Relaxed point defects in Ta6C3N (R3)

Each is one defect in a periodic cell, named by the atoms that it adds and removes. Nearby atoms may have rearranged, and its site needn't be the most stable one. Unless it was free, the lattice is the bulk crystal's, which may come from another functional.

One N vacancy (C21N6Ta42), relaxed in r2SCAN:
69
Lattice="2.7004 7.7953 -5.0087 -5.4008 6.2363 5.0087 8.1012 1.5591 5.0087" pbc="T T T"
C 2.7 7.795 -3.663
Ta 3.642 6.245 -2.504
Ta 0.887 7.755 -2.504
Ta 3.572 9.386 -2.504
C 2.702 4.683 -1.351
C 0.005 9.35 -1.351
C 5.395 9.352 -1.351
N 0.012 6.236 -1.142
N 5.395 6.247 -1.142
N 2.694 10.903 -1.142
Ta 1.825 3.15 -0.001
Ta 4.465 4.698 0.005
Ta 1.824 6.217 0.017
Ta -0.864 7.816 0.005
Ta 4.505 7.825 0.017
Ta 1.772 9.343 0.017
Ta 7.161 9.36 -0.001
Ta -0.885 10.876 -0.001
Ta 4.5 10.872 0.005
C -0.004 3.118 1.152
C 8.103 7.792 1.152
C 0.002 12.476 1.152
C 2.7 7.795 1.263
C 2.697 4.68 1.355
C 5.4 9.35 1.355
C 0.004 9.356 1.355
Ta -1.764 3.122 2.498
Ta 3.638 3.124 2.504
Ta 0.886 4.644 2.498
Ta 6.303 4.632 2.493
Ta 3.568 6.245 2.527
Ta -1.841 6.257 2.493
Ta 8.98 6.266 2.498
Ta 0.924 7.82 2.527
Ta 6.337 7.8 2.498
Ta -1.814 9.319 2.504
Ta 3.61 9.322 2.527
Ta 0.878 10.942 2.498
Ta 6.277 10.943 2.504
Ta 3.639 12.497 2.493
Ta 0.885 13.998 2.498
C -0.021 6.221 3.64
C 5.424 6.226 3.64
C 2.698 10.939 3.64
N 5.395 3.115 3.875
N -2.7 7.802 3.875
N 5.406 12.469 3.875
Ta 7.217 3.087 5.001
Ta -0.886 4.709 5
Ta 4.504 4.726 4.997
Ta -3.636 6.238 5.001
Ta 1.776 6.211 4.967
Ta 7.167 6.233 5
Ta -0.86 7.768 4.997
Ta 4.535 7.787 4.967
Ta 1.791 9.388 4.967
Ta 4.457 10.892 4.997
Ta 1.82 12.445 5
Ta 4.519 14.061 5.001
C 2.698 4.684 6.167
C 5.396 9.348 6.167
C 0.007 9.353 6.167
C 0.012 6.249 6.34
C 5.384 6.24 6.34
C 2.705 10.897 6.34
Ta 3.586 6.198 7.514
Ta 0.874 7.827 7.514
Ta 3.64 9.361 7.514
C 2.7 7.795 8.656
